Relaxed structures from a DFT study of Al(CH3CH(CH2)CH3)F adsorbed on Al-terminated RuAl(100)

They can include metastable forms and reference structures, such as a clean host or a free molecule. Learned potentials proposed many of the starting structures, and made any amorphous part.

A slab (Al49C4FH9Ru36), relaxed in rev-vdW-DF2 with the first 48 atoms held:
99
Lattice="10.7907 0 0 -4.1503 9.9606 0 0 0 27.5" pbc="T T F"
Al 0 0 6
Al 4.15 0.83 6
Al 8.3 1.66 6
Al 1.66 2.49 6
Al 5.81 3.32 6
Al -0.83 4.15 6
Al 3.32 4.98 6
Al 7.471 5.81 6
Al 0.83 6.64 6
Al 4.98 7.471 6
Al -1.66 8.3 6
Al 2.49 9.131 6
Ru 2.075 0.415 7.496
Ru 6.225 1.245 7.496
Ru -0.415 2.075 7.496
Ru 3.735 2.905 7.496
Ru 7.886 3.735 7.496
Ru 1.245 4.565 7.496
Ru 5.395 5.395 7.496
Ru -1.245 6.225 7.496
Ru 2.905 7.056 7.496
Ru 7.055 7.886 7.496
Ru 0.415 8.716 7.496
Ru 4.565 9.546 7.496
Al 0 0 8.993
Al 4.15 0.83 8.993
Al 8.3 1.66 8.993
Al 1.66 2.49 8.993
Al 5.81 3.32 8.993
Al -0.83 4.15 8.993
Al 3.32 4.98 8.993
Al 7.471 5.81 8.993
Al 0.83 6.64 8.993
Al 4.98 7.471 8.993
Al -1.66 8.3 8.993
Al 2.49 9.131 8.993
Ru 2.075 0.415 10.489
Ru 6.225 1.245 10.489
Ru -0.415 2.075 10.489
Ru 3.735 2.905 10.489
Ru 7.886 3.735 10.489
Ru 1.245 4.565 10.489
Ru 5.395 5.395 10.489
Ru -1.245 6.225 10.489
Ru 2.905 7.056 10.489
Ru 7.055 7.886 10.489
Ru 0.415 8.716 10.489
Ru 4.565 9.546 10.489
Al 4.152 0.817 11.948
Al 8.304 1.653 11.959
Al 1.66 2.489 11.953
Al 5.809 3.342 11.953
Al -0.832 4.147 11.952
Al 3.317 5.005 11.989
Al 7.455 5.809 11.954
Al 0.856 6.643 11.982
Al 4.957 7.471 12.003
Al -1.658 8.305 11.953
Al 2.502 9.108 11.993
Al 6.64 9.956 11.96
Ru 2.086 0.416 13.518
Ru 6.219 1.277 13.494
Ru -0.413 2.077 13.504
Ru 3.742 2.88 13.497
Ru 7.883 3.732 13.525
Ru 1.251 4.572 13.505
Ru 5.375 5.425 13.525
Ru -1.267 6.218 13.488
Ru 7.073 7.889 13.528
Ru 0.432 8.701 13.508
Ru 4.566 9.524 13.535
Ru 2.908 7.06 14.071
Al 0.009 0.019 14.772
Al 4.151 0.808 14.779
Al 8.314 1.651 14.773
Al 1.652 2.49 14.772
Al 5.809 3.355 14.776
Al -0.826 4.141 14.771
Al 3.348 4.805 14.844
Al 7.464 5.794 14.773
Al 0.659 6.597 14.828
Al -1.648 8.308 14.777
Al 2.457 9.319 14.85
Al 5.186 7.513 14.963
Al 3.024 7.108 16.512
F 4.823 7.433 16.818
H 1.225 4.611 17.424
H 3.743 4.727 17.972
C 2.214 7.096 18.325
H 1.212 7.559 18.29
C 1.027 4.857 18.483
H 0.05 5.363 18.529
H 2.85 7.792 18.906
H 0.945 3.906 19.034
C 3.482 5.006 19.014
C 2.139 5.738 19.052
H 4.3 5.632 19.401
H 3.453 4.073 19.598
H 1.896 5.931 20.116

A slab (Al49C4FH9Ru36), relaxed in rev-vdW-DF2 with the first 48 atoms held:
99
Lattice="10.7907 0 0 -4.1503 9.9606 0 0 0 27.5" pbc="T T F"
Al 0 0 6
Al 4.15 0.83 6
Al 8.3 1.66 6
Al 1.66 2.49 6
Al 5.81 3.32 6
Al -0.83 4.15 6
Al 3.32 4.98 6
Al 7.471 5.81 6
Al 0.83 6.64 6
Al 4.98 7.471 6
Al -1.66 8.3 6
Al 2.49 9.131 6
Ru 2.075 0.415 7.496
Ru 6.225 1.245 7.496
Ru -0.415 2.075 7.496
Ru 3.735 2.905 7.496
Ru 7.886 3.735 7.496
Ru 1.245 4.565 7.496
Ru 5.395 5.395 7.496
Ru -1.245 6.225 7.496
Ru 2.905 7.056 7.496
Ru 7.055 7.886 7.496
Ru 0.415 8.716 7.496
Ru 4.565 9.546 7.496
Al 0 0 8.993
Al 4.15 0.83 8.993
Al 8.3 1.66 8.993
Al 1.66 2.49 8.993
Al 5.81 3.32 8.993
Al -0.83 4.15 8.993
Al 3.32 4.98 8.993
Al 7.471 5.81 8.993
Al 0.83 6.64 8.993
Al 4.98 7.471 8.993
Al -1.66 8.3 8.993
Al 2.49 9.131 8.993
Ru 2.075 0.415 10.489
Ru 6.225 1.245 10.489
Ru -0.415 2.075 10.489
Ru 3.735 2.905 10.489
Ru 7.886 3.735 10.489
Ru 1.245 4.565 10.489
Ru 5.395 5.395 10.489
Ru -1.245 6.225 10.489
Ru 2.905 7.056 10.489
Ru 7.055 7.886 10.489
Ru 0.415 8.716 10.489
Ru 4.565 9.546 10.489
Al 4.995 7.473 11.947
Al 4.153 0.832 11.953
Al 8.303 1.663 11.959
Al 1.656 2.506 11.954
Al 5.818 3.32 11.959
Al -0.839 4.173 12.004
Al 3.3 4.973 11.953
Al 7.496 5.808 11.993
Al 0.804 6.635 11.992
Al -1.65 8.276 11.982
Al 2.488 9.132 11.954
Al 6.638 9.955 11.95
Ru 2.074 0.438 13.483
Ru 6.224 1.243 13.503
Ru -0.412 2.056 13.521
Ru 3.737 2.91 13.523
Ru 7.905 3.743 13.537
Ru 1.209 4.572 13.53
Ru 5.365 5.389 13.496
Ru 2.933 7.06 13.493
Ru 7.078 7.875 13.506
Ru 0.409 8.708 13.52
Ru 4.568 9.535 13.516
Ru -1.247 6.218 14.088
Al 4.157 0.835 14.774
Al 8.286 1.643 14.771
Al 1.674 2.496 14.772
Al 5.823 3.311 14.774
Al 3.29 4.969 14.776
Al 1.01 6.683 14.843
Al 5.002 7.48 14.774
Al -1.692 8.475 14.831
Al 2.49 9.141 14.775
Al 6.638 9.948 14.768
Al 7.286 5.771 14.853
Al -0.793 3.933 14.962
Al -1.216 6.066 16.515
F -0.86 4.292 16.837
H -1.873 8.835 17.217
H 6.917 7.362 17.613
C -1.205 7.033 18.239
C -2.012 8.343 18.215
H 6.691 8.998 18.278
C 7.283 8.073 18.373
H -0.14 7.251 18.45
H -1.548 6.39 19.069
H -0.46 9.6 19.093
H 2.052 0.336 19.198
C -1.522 9.359 19.249
H 7.078 7.638 19.366
H -1.629 8.948 20.267

A slab (Al49C4FH9Ru36), relaxed in rev-vdW-DF2 with the first 48 atoms held:
99
Lattice="10.7907 0 0 -4.1503 9.9606 0 0 0 27.5" pbc="T T F"
Al 0 0 6
Al 4.15 0.83 6
Al 8.3 1.66 6
Al 1.66 2.49 6
Al 5.81 3.32 6
Al -0.83 4.15 6
Al 3.32 4.98 6
Al 7.471 5.81 6
Al 0.83 6.64 6
Al 4.98 7.471 6
Al -1.66 8.3 6
Al 2.49 9.131 6
Ru 2.075 0.415 7.496
Ru 6.225 1.245 7.496
Ru -0.415 2.075 7.496
Ru 3.735 2.905 7.496
Ru 7.886 3.735 7.496
Ru 1.245 4.565 7.496
Ru 5.395 5.395 7.496
Ru -1.245 6.225 7.496
Ru 2.905 7.056 7.496
Ru 7.055 7.886 7.496
Ru 0.415 8.716 7.496
Ru 4.565 9.546 7.496
Al 0 0 8.993
Al 4.15 0.83 8.993
Al 8.3 1.66 8.993
Al 1.66 2.49 8.993
Al 5.81 3.32 8.993
Al -0.83 4.15 8.993
Al 3.32 4.98 8.993
Al 7.471 5.81 8.993
Al 0.83 6.64 8.993
Al 4.98 7.471 8.993
Al -1.66 8.3 8.993
Al 2.49 9.131 8.993
Ru 2.075 0.415 10.489
Ru 6.225 1.245 10.489
Ru -0.415 2.075 10.489
Ru 3.735 2.905 10.489
Ru 7.886 3.735 10.489
Ru 1.245 4.565 10.489
Ru 5.395 5.395 10.489
Ru -1.245 6.225 10.489
Ru 2.905 7.056 10.489
Ru 7.055 7.886 10.489
Ru 0.415 8.716 10.489
Ru 4.565 9.546 10.489
Al -0.843 4.148 11.946
Al 4.148 0.827 11.953
Al 8.303 1.664 11.952
Al 1.661 2.489 11.954
Al 5.801 3.345 11.982
Al 3.346 4.986 11.992
Al 7.445 5.814 11.991
Al 0.849 6.649 11.953
Al 4.989 7.449 12.003
Al -1.667 8.301 11.959
Al 2.494 9.116 11.954
Al 6.637 9.959 11.96
Ru 2.077 0.418 13.505
Ru 6.226 1.222 13.488
Ru -0.418 2.086 13.518
Ru 3.74 2.914 13.515
Ru 7.865 3.746 13.5
Ru 1.218 4.561 13.494
Ru -1.215 6.232 13.497
Ru 2.94 7.048 13.525
Ru 7.036 7.879 13.534
Ru 0.414 8.713 13.527
Ru 4.561 9.565 13.527
Ru 5.395 5.4 14.072
Al 0.014 0.016 14.772
Al 4.141 0.829 14.777
Al 8.303 1.677 14.774
Al 1.661 2.482 14.775
Al 5.844 3.147 14.83
Al -0.853 4.143 14.775
Al 7.649 5.85 14.844
Al 0.86 6.652 14.776
Al -1.674 8.31 14.774
Al 2.478 9.119 14.773
Al 3.141 4.94 14.852
Al 4.945 7.68 14.961
Al 5.367 5.525 16.513
F 5.006 7.319 16.815
H 8.052 4.089 17.453
H 7.611 6.569 18.013
H 5.128 3.676 18.296
C 5.452 4.731 18.33
C 7.831 3.861 18.512
H 7.465 2.822 18.555
H 4.671 5.271 18.899
C 7.347 6.27 19.047
H 8.779 3.912 19.069
C 6.8 4.841 19.073
H 6.608 6.997 19.419
H -2.53 6.364 19.654
H 6.629 4.57 20.133

A slab (Al49C4FH9Ru36), relaxed in rev-vdW-DF2 with the first 48 atoms held:
99
Lattice="10.7907 0 0 -4.1503 9.9606 0 0 0 27.5" pbc="T T F"
Al 0 0 6
Al 4.15 0.83 6
Al 8.3 1.66 6
Al 1.66 2.49 6
Al 5.81 3.32 6
Al -0.83 4.15 6
Al 3.32 4.98 6
Al 7.471 5.81 6
Al 0.83 6.64 6
Al 4.98 7.471 6
Al -1.66 8.3 6
Al 2.49 9.131 6
Ru 2.075 0.415 7.496
Ru 6.225 1.245 7.496
Ru -0.415 2.075 7.496
Ru 3.735 2.905 7.496
Ru 7.886 3.735 7.496
Ru 1.245 4.565 7.496
Ru 5.395 5.395 7.496
Ru -1.245 6.225 7.496
Ru 2.905 7.056 7.496
Ru 7.055 7.886 7.496
Ru 0.415 8.716 7.496
Ru 4.565 9.546 7.496
Al 0 0 8.993
Al 4.15 0.83 8.993
Al 8.3 1.66 8.993
Al 1.66 2.49 8.993
Al 5.81 3.32 8.993
Al -0.83 4.15 8.993
Al 3.32 4.98 8.993
Al 7.471 5.81 8.993
Al 0.83 6.64 8.993
Al 4.98 7.471 8.993
Al -1.66 8.3 8.993
Al 2.49 9.131 8.993
Ru 2.075 0.415 10.489
Ru 6.225 1.245 10.489
Ru -0.415 2.075 10.489
Ru 3.735 2.905 10.489
Ru 7.886 3.735 10.489
Ru 1.245 4.565 10.489
Ru 5.395 5.395 10.489
Ru -1.245 6.225 10.489
Ru 2.905 7.056 10.489
Ru 7.055 7.886 10.489
Ru 0.415 8.716 10.489
Ru 4.565 9.546 10.489
Al 7.484 5.813 11.946
Al 0.003 0.002 11.96
Al 4.146 0.845 11.954
Al 8.307 1.66 11.959
Al 1.651 2.511 12.003
Al 5.791 3.312 11.954
Al -0.805 4.147 11.991
Al 3.295 4.974 11.992
Al 0.84 6.616 11.982
Al 4.98 7.472 11.954
Al -1.663 8.297 11.952
Al 2.492 9.133 11.953
Ru 2.079 0.397 13.527
Ru 6.227 1.248 13.527
Ru -0.396 2.082 13.534
Ru 3.699 2.912 13.526
Ru 7.856 3.729 13.497
Ru 5.423 5.4 13.493
Ru -1.225 6.215 13.499
Ru 2.901 7.047 13.515
Ru 7.058 7.875 13.518
Ru 0.414 8.738 13.488
Ru 4.563 9.543 13.504
Ru 1.246 4.561 14.074
Al 4.162 0.842 14.773
Al 8.314 1.651 14.774
Al 5.78 3.309 14.775
Al -1.008 4.112 14.844
Al 7.494 5.818 14.775
Al 0.797 6.814 14.83
Al 4.979 7.479 14.775
Al -1.663 8.284 14.772
Al 2.499 9.131 14.777
Al 6.626 9.945 14.771
Al 3.502 5.022 14.851
Al 1.692 2.281 14.962
Al 1.283 4.439 16.514
F 1.623 2.642 16.817
H -1.29 6.113 17.42
H -1.07 3.596 17.948
C 1.227 5.231 18.334
H 1.641 6.255 18.314
C -1.067 6.309 18.485
H -0.611 7.309 18.55
H 1.947 4.623 18.914
C -0.808 3.858 18.993
H -2.027 6.336 19.025
C -0.139 5.233 19.051
H -0.147 3.066 19.374
H 9.047 3.839 19.573
H 0.034 5.474 20.118

A slab (Al49C4FH9Ru36), relaxed in rev-vdW-DF2 with the first 48 atoms held:
99
Lattice="10.7907 0 0 -4.1503 9.9606 0 0 0 27.5" pbc="T T F"
Al 0 0 6
Al 4.15 0.83 6
Al 8.3 1.66 6
Al 1.66 2.49 6
Al 5.81 3.32 6
Al -0.83 4.15 6
Al 3.32 4.98 6
Al 7.471 5.81 6
Al 0.83 6.64 6
Al 4.98 7.471 6
Al -1.66 8.3 6
Al 2.49 9.131 6
Ru 2.075 0.415 7.496
Ru 6.225 1.245 7.496
Ru -0.415 2.075 7.496
Ru 3.735 2.905 7.496
Ru 7.886 3.735 7.496
Ru 1.245 4.565 7.496
Ru 5.395 5.395 7.496
Ru -1.245 6.225 7.496
Ru 2.905 7.056 7.496
Ru 7.055 7.886 7.496
Ru 0.415 8.716 7.496
Ru 4.565 9.546 7.496
Al 0 0 8.993
Al 4.15 0.83 8.993
Al 8.3 1.66 8.993
Al 1.66 2.49 8.993
Al 5.81 3.32 8.993
Al -0.83 4.15 8.993
Al 3.32 4.98 8.993
Al 7.471 5.81 8.993
Al 0.83 6.64 8.993
Al 4.98 7.471 8.993
Al -1.66 8.3 8.993
Al 2.49 9.131 8.993
Ru 2.075 0.415 10.489
Ru 6.225 1.245 10.489
Ru -0.415 2.075 10.489
Ru 3.735 2.905 10.489
Ru 7.886 3.735 10.489
Ru 1.245 4.565 10.489
Ru 5.395 5.395 10.489
Ru -1.245 6.225 10.489
Ru 2.905 7.056 10.489
Ru 7.055 7.886 10.489
Ru 0.415 8.716 10.489
Ru 4.565 9.546 10.489
Al 7.456 5.808 11.948
Al 10.783 0 11.958
Al 4.155 0.815 11.953
Al 8.298 1.657 11.959
Al 1.658 2.488 11.951
Al 5.812 3.326 11.951
Al -0.828 4.15 11.953
Al 3.312 5.005 11.982
Al 0.855 6.647 11.993
Al 4.955 7.473 11.993
Al -1.639 8.308 11.953
Al 2.5 9.108 12.004
Ru 2.074 0.41 13.522
Ru 6.223 1.264 13.52
Ru -0.413 2.078 13.502
Ru 3.737 2.883 13.485
Ru 7.883 3.746 13.515
Ru 1.251 4.575 13.514
Ru 5.374 5.406 13.511
Ru -1.272 6.221 13.495
Ru 7.087 7.892 13.496
Ru 0.451 8.709 13.529
Ru 4.546 9.537 13.539
Ru 2.903 7.063 14.088
Al 10.779 0.01 14.773
Al 4.137 0.825 14.772
Al 8.316 1.678 14.77
Al 1.654 2.487 14.769
Al 5.814 3.331 14.772
Al -0.828 4.141 14.773
Al 3.349 4.806 14.831
Al 7.449 5.801 14.778
Al 5.164 7.508 14.843
Al -1.629 8.313 14.777
Al 0.649 6.597 14.857
Al 2.452 9.35 14.961
Al 2.874 7.22 16.515
F 2.516 8.993 16.835
H 3.603 4.484 17.179
H 1.148 4.76 17.663
C 3.269 4.828 18.195
C 3.317 6.365 18.24
H 1.791 3.217 18.276
C 1.844 4.311 18.391
H 4.346 6.704 18.473
H 5.273 4.499 18.995
H 4.205 3.076 19.116
H 2.686 6.743 19.063
C 4.238 4.176 19.184
H 1.485 4.564 19.402
H 3.978 4.462 20.216
